Relaxed structures from a DFT study of gaseous NbS; name: niobium monosulfide

They can include metastable forms and fragments. An ion may have rearranged or come apart. Learned potentials proposed many of the starting structures.

The neutral form of NbS (1 Nb and 1 S atoms, quartet), relaxed in ωB97X-D3(BJ):
2
pbc="F F F"
Nb 1.043 -0.028 0.159
S -1.043 0.028 -0.159

The cation of NbS (1 Nb and 1 S atoms, charge +1, triplet), relaxed in ωB97X-D3(BJ):
2
pbc="F F F"
Nb 1.027 -0.043 0.115
S -1.027 0.043 -0.115

The anion of NbS (1 Nb and 1 S atoms, charge -1, triplet), relaxed in ωB97X-D3(BJ):
2
pbc="F F F"
Nb 1.074 -0.045 0.12
S -1.074 0.045 -0.12
